Relaxed structures: R-3 MgTiO3(0001) on P63mc CdSe(0001)A

3 cells of MgTiO3(0001) on 4 of CdSe(0001)A, with [01-10] along [11-20]; the film is strained by −0.9% and −0.9% in the plane and +0.8% along its normal. The learned potential PET-MAD placed the film on the substrate, for up to three pairs of terminations. DFT then relaxed up to 6 Å on each side of the interface, with the rest of the substrate held and the rest of the film rigid, and the same atoms of each slab alone.

The strained slab of R-3 MgTiO3(0001) alone (24 Mg, 72 O and 24 Ti atoms), relaxed in r2SCAN+rVV10:
120
Lattice="8.6569 0 0 -4.3285 7.4971 0 0 0 30.24" pbc="T T F"
Mg 2.152 1.258 6.715
Mg 6.481 3.757 6.714
Mg 2.152 6.256 6.716
O 6.53 1.909 7.033
O 0.526 2.139 7.034
O 3.728 2.226 7.034
O 2.202 4.408 7.034
O 4.855 4.638 7.033
O -0.6 4.725 7.033
O -2.126 6.907 7.034
O 0.526 7.138 7.034
O 3.729 7.224 7.034
Ti 5.038 1.259 7.879
Ti 0.709 3.758 7.879
Ti 5.038 6.255 7.879
Ti 7.924 1.258 8.369
Ti 3.594 3.757 8.369
Ti -0.734 6.257 8.369
O 0.639 0.312 9.251
O 3.729 0.421 9.251
O 6.418 0.543 9.251
O 4.967 2.811 9.251
O -0.599 2.92 9.251
O 2.089 3.043 9.251
O 0.639 5.31 9.251
O 3.729 5.419 9.251
O -2.24 5.542 9.251
Mg 2.152 1.259 10.21
Mg 6.481 3.758 10.209
Mg 2.152 6.257 10.209
Mg 5.038 1.259 10.754
Mg 0.71 3.758 10.754
Mg 5.038 6.257 10.754
O 0.786 1.937 11.678
O 3.423 2.103 11.677
O 6.575 2.236 11.678
O 5.115 4.436 11.678
O -0.905 4.602 11.677
O 2.247 4.735 11.678
O 0.786 6.935 11.678
O 3.423 7.101 11.677
O -2.081 7.234 11.678
Ti 7.924 1.259 12.502
Ti 3.595 3.758 12.502
Ti -0.733 6.257 12.502
Ti 2.153 1.259 13.102
Ti 6.481 3.758 13.102
Ti 2.153 6.257 13.102
O 3.499 0.282 13.926
O 6.653 0.416 13.925
O 0.632 0.58 13.925
O -0.83 2.781 13.926
O 2.325 2.915 13.925
O 4.96 3.079 13.925
O 3.499 5.28 13.926
O -2.004 5.414 13.925
O 0.632 5.578 13.925
Mg 5.038 1.259 14.828
Mg 0.709 3.758 14.828
Mg 5.038 6.257 14.828
Mg 7.924 1.259 15.415
Mg 3.595 3.758 15.415
Mg -0.733 6.257 15.415
O 3.672 1.937 16.316
O 6.309 2.103 16.315
O 0.804 2.236 16.316
O -0.657 4.436 16.316
O 1.981 4.602 16.315
O 5.133 4.735 16.316
O 3.672 6.935 16.316
O -2.348 7.101 16.315
O 0.804 7.234 16.316
Ti 2.152 1.259 17.14
Ti 6.481 3.758 17.14
Ti 2.152 6.257 17.14
Ti 5.038 1.259 17.74
Ti 0.71 3.758 17.74
Ti 5.038 6.257 17.74
O 6.385 0.282 18.564
O 0.882 0.416 18.563
O 3.517 0.58 18.563
O 2.056 2.781 18.564
O 5.21 2.915 18.563
O -0.811 3.079 18.563
O -2.272 5.28 18.564
O 0.882 5.414 18.563
O 3.517 5.578 18.563
Mg 7.923 1.26 19.494
Mg 3.594 3.759 19.494
Mg -0.734 6.258 19.494
Mg 2.152 1.259 20.031
Mg 6.481 3.758 20.031
Mg 2.152 6.257 20.031
O 6.543 1.973 20.987
O 0.576 2.098 20.986
O 3.667 2.206 20.987
O 2.215 4.472 20.987
O 4.904 4.597 20.986
O -0.661 4.705 20.987
O -2.114 6.971 20.987
O 0.576 7.096 20.986
O 3.667 7.204 20.987
Ti 5.038 1.257 21.86
Ti 0.709 3.756 21.86
Ti 5.038 6.255 21.86
Ti 7.924 1.258 22.362
Ti 3.596 3.757 22.362
Ti -0.733 6.256 22.362
O 0.579 0.291 23.204
O 3.779 0.378 23.203
O 6.43 0.605 23.202
O 4.907 2.79 23.204
O -0.55 2.877 23.203
O 2.102 3.104 23.202
O 0.579 5.289 23.204
O 3.779 5.377 23.203
O -2.227 5.603 23.202
Mg 2.153 1.257 23.58
Mg 6.482 3.756 23.58
Mg 2.153 6.255 23.58

The interface (28 Cd, 24 Mg, 72 O, 28 Se and 24 Ti atoms), relaxed in r2SCAN+rVV10:
176
Lattice="8.6569 0 0 -4.3285 7.4971 0 0 0 57.6" pbc="T T F"
Se 2.164 1.189 7.014
Se -0.056 5.033 7.017
Se 4.388 5.036 7.018
Cd 0.44 2.755 8.098
Cd 3.894 2.754 8.092
Cd 2.164 5.75 8.091
Cd -2.161 6.254 8.102
Se -0.002 2.505 10.691
Se 4.327 2.504 10.688
Se 2.164 6.253 10.686
Se -2.165 6.254 10.761
Cd 2.163 1.253 11.581
Cd 6.491 1.254 11.574
Cd -0.002 5.006 11.58
Cd 4.331 5.004 11.58
Se 2.164 1.25 14.23
Se 6.493 1.25 14.23
Se 0 4.998 14.23
Se 4.329 4.998 14.23
Cd 0 2.499 15.101
Cd 4.329 2.499 15.101
Cd -2.164 6.248 15.101
Cd 2.164 6.248 15.101
Se 0 2.499 17.754
Se 4.329 2.499 17.754
Se -2.164 6.248 17.754
Se 2.164 6.248 17.754
Cd 2.164 1.25 18.626
Cd 6.493 1.25 18.626
Cd 0 4.998 18.626
Cd 4.329 4.998 18.626
Se 2.164 1.25 21.278
Se 6.493 1.25 21.278
Se 0 4.998 21.278
Se 4.329 4.998 21.278
Cd 0 2.499 22.15
Cd 4.329 2.499 22.15
Cd -2.164 6.248 22.15
Cd 2.164 6.248 22.15
Se 0 2.499 24.803
Se 4.329 2.499 24.803
Se -2.164 6.248 24.803
Se 2.164 6.248 24.803
Cd 2.144 1.24 25.596
Cd 6.509 1.241 25.578
Cd 4.327 5.02 25.59
Cd -0.006 4.998 25.946
Se 2.117 1.225 28.215
Se 6.487 1.218 28.19
Se 4.301 4.988 28.204
Cd 4.308 2.47 28.428
Se -0.032 4.984 28.774
Cd -0.037 2.299 29.413
Cd -2.359 6.319 29.412
Cd 2.295 6.317 29.404
Se 4.285 7.474 30.829
Mg 4.081 7.381 33.355
O 2.509 1.407 33.995
O 5.699 1.514 33.993
O -0.318 1.663 34.04
O -1.811 3.916 34.021
O 1.359 4.012 34.018
O 4.014 4.222 33.992
O 2.563 6.436 34.026
O -3.008 6.541 34.044
O -0.31 6.711 34.02
Mg 4.073 2.38 34.555
Mg -0.254 4.88 34.575
Ti 1.19 2.377 34.785
Ti 5.514 4.879 34.787
Ti 1.192 7.382 34.781
Ti 6.966 2.332 35.269
Ti 2.671 4.909 35.264
Ti -1.741 7.398 35.272
O 4.131 0.708 36.134
O 2.597 3.171 36.132
O 5.495 3.267 36.135
O 1.17 5.785 36.145
O 6.8 0.717 36.242
O 1.272 0.852 36.245
O -0.183 3.195 36.15
O 4.149 5.573 36.243
O -1.749 5.66 36.152
Mg 4.074 7.379 37.143
Mg 4.073 2.382 37.272
Mg -0.254 4.88 37.28
Mg 1.194 2.376 37.676
Mg 5.509 4.878 37.676
Mg 1.19 7.388 37.673
O -0.35 1.405 38.653
O 2.803 1.538 38.654
O 5.441 1.703 38.653
O 3.978 3.904 38.653
O -1.525 4.037 38.654
O 1.112 4.202 38.653
O -0.35 6.403 38.653
O 2.803 6.536 38.654
O -3.216 6.701 38.653
Ti 6.959 2.381 39.477
Ti 2.631 4.88 39.477
Ti -1.698 7.379 39.477
Ti 4.074 2.381 40.078
Ti -0.254 4.88 40.078
Ti 4.074 7.379 40.078
O 1.266 0.561 40.901
O 3.901 0.727 40.902
O 7.054 0.86 40.901
O 5.595 3.06 40.901
O -0.427 3.226 40.902
O 2.726 3.359 40.901
O 1.266 5.559 40.901
O 3.901 5.725 40.902
O -1.603 5.858 40.901
Mg 1.188 2.382 41.803
Mg 5.517 4.881 41.803
Mg 1.188 7.38 41.803
Mg 6.959 2.381 42.39
Mg 2.631 4.88 42.39
Mg -1.698 7.379 42.39
O 5.421 1.405 43.291
O -0.083 1.538 43.292
O 2.555 1.703 43.291
O 1.093 3.904 43.291
O 4.246 4.037 43.292
O -1.774 4.202 43.291
O -3.236 6.403 43.291
O -0.083 6.536 43.292
O 2.555 6.701 43.291
Ti 4.074 2.381 44.116
Ti -0.255 4.88 44.116
Ti 4.074 7.379 44.116
Ti 1.188 2.381 44.716
Ti 5.517 4.88 44.716
Ti 1.188 7.379 44.716
O 7.037 0.561 45.539
O 1.015 0.727 45.54
O 4.168 0.86 45.539
O 2.709 3.06 45.539
O 5.344 3.226 45.54
O -0.16 3.359 45.539
O -1.619 5.559 45.539
O 1.016 5.725 45.54
O 4.168 5.858 45.539
Mg 6.96 2.382 46.47
Mg 2.631 4.882 46.47
Mg -1.697 7.381 46.47
Mg 4.074 2.382 47.007
Mg -0.255 4.881 47.007
Mg 4.074 7.38 47.007
O 2.559 1.435 47.963
O 5.652 1.543 47.963
O -0.316 1.667 47.962
O -1.769 3.934 47.963
O 1.323 4.042 47.963
O 4.012 4.166 47.962
O 2.559 6.433 47.963
O -3.005 6.541 47.963
O -0.316 6.665 47.962
Ti 1.187 2.381 48.836
Ti 5.515 4.88 48.836
Ti 1.187 7.379 48.836
Ti 6.959 2.38 49.337
Ti 2.63 4.879 49.337
Ti -1.698 7.378 49.337
O 4.125 0.533 50.178
O 1.318 0.849 50.178
O 6.778 0.761 50.18
O -0.204 3.032 50.178
O 2.449 3.26 50.18
O 5.646 3.348 50.178
O 4.125 5.531 50.178
O -1.879 5.759 50.18
O 1.318 5.847 50.178
Mg 4.073 2.38 50.556
Mg -0.256 4.879 50.556
Mg 4.073 7.378 50.556
